Relaxed structures from a DFT study of gaseous Ru(CO)3; name: tricarbonylruthenium

They can include metastable forms and fragments. An ion may have rearranged or come apart. Learned potentials proposed many of the starting structures.

The neutral form of Ru(CO)3 (3 C, 3 O and 1 Ru atoms, singlet), relaxed in ωB97X-D3(BJ):
7
pbc="F F F"
Ru -0.104 0.814 -0.268
C -0.945 -0.124 -1.724
O -1.296 -0.796 -2.575
C 1.464 1.024 0.828
O 2.452 0.99 1.396
C -0.616 -0.533 0.821
O -0.955 -1.374 1.521

The cation of Ru(CO)3 (3 C, 3 O and 1 Ru atoms, charge +1, doublet), relaxed in ωB97X-D3(BJ):
7
pbc="F F F"
Ru -0.53 0.492 0.008
C 0.296 1.368 -1.603
O 0.782 1.831 -2.499
C 0.836 -0.777 -0.014
O 1.663 -1.543 -0.028
C -1.317 -0.42 1.62
O -1.729 -0.951 2.516

The anion of Ru(CO)3 (3 C, 3 O and 1 Ru atoms, charge -1, doublet), relaxed in ωB97X-D3(BJ):
7
pbc="F F F"
Ru 0.777 -0.32 0.087
C -0.234 -1.4 1.251
O -1.029 -1.894 1.945
C 1.102 1.534 0.057
O 1.06 2.699 0.076
C -0.431 -0.328 -1.293
O -1.245 -0.291 -2.123
